Relaxed structures from a DFT study of a free-standing 1.95 nm diameter [110] nanowire of Pt (Fm-3m); 55 atoms per repeat

They can include metastable forms, forms that only their symmetry keeps from distorting, and reference structures, such as a clean host or a free molecule. Many lattices were held, and may come from another functional.

A wire (55 Pt atoms), relaxed in PBEsol:
55
Lattice="2.7698 0 0 0 30.4 0 0 -15.2 26.3272" pbc="T F F"
Pt 1.385 5.673 4.936
Pt 0 7.973 4.879
Pt 1.385 10.275 4.955
Pt 0 3.36 5.134
Pt 0 12.588 5.174
Pt 0 6.405 7.236
Pt 1.385 8.726 7.22
Pt 0 1.672 7.295
Pt 1.385 4.06 7.312
Pt 0 11.087 7.315
Pt 1.385 13.585 7.27
Pt 0 14.437 9.414
Pt 0 0.092 9.531
Pt 1.385 2.434 9.511
Pt 0 4.818 9.523
Pt 1.385 7.19 9.496
Pt 0 9.574 9.483
Pt 1.385 11.988 9.504
Pt 1.385 15.222 11.599
Pt 0 8.001 11.732
Pt 1.385 10.385 11.727
Pt 0 12.791 11.691
Pt 0 -1.384 11.842
Pt 1.385 0.903 11.776
Pt 0 3.24 11.754
Pt 1.385 5.617 11.761
Pt 0 15.945 13.792
Pt 1.385 13.538 13.885
Pt 0 1.612 14.012
Pt 1.385 4.005 13.999
Pt 0 6.384 14.019
Pt 1.385 8.764 13.987
Pt 0 11.151 13.96
Pt 1.385 -0.8 14.089
Pt 0 14.195 16.119
Pt 1.385 16.465 16.059
Pt 1.385 2.371 16.206
Pt 0 9.534 16.245
Pt 1.385 11.875 16.186
Pt 0 -0.087 16.276
Pt 0 4.787 16.251
Pt 1.385 7.174 16.267
Pt 1.385 0.752 18.422
Pt 0 3.248 18.4
Pt 0 12.585 18.396
Pt 1.385 14.949 18.361
Pt 1.385 5.612 18.52
Pt 0 7.941 18.548
Pt 1.385 10.259 18.522
Pt 0 1.729 20.529
Pt 1.385 13.284 20.557
Pt 1.385 4.037 20.77
Pt 0 10.973 20.822
Pt 0 6.342 20.859
Pt 1.385 8.665 20.871
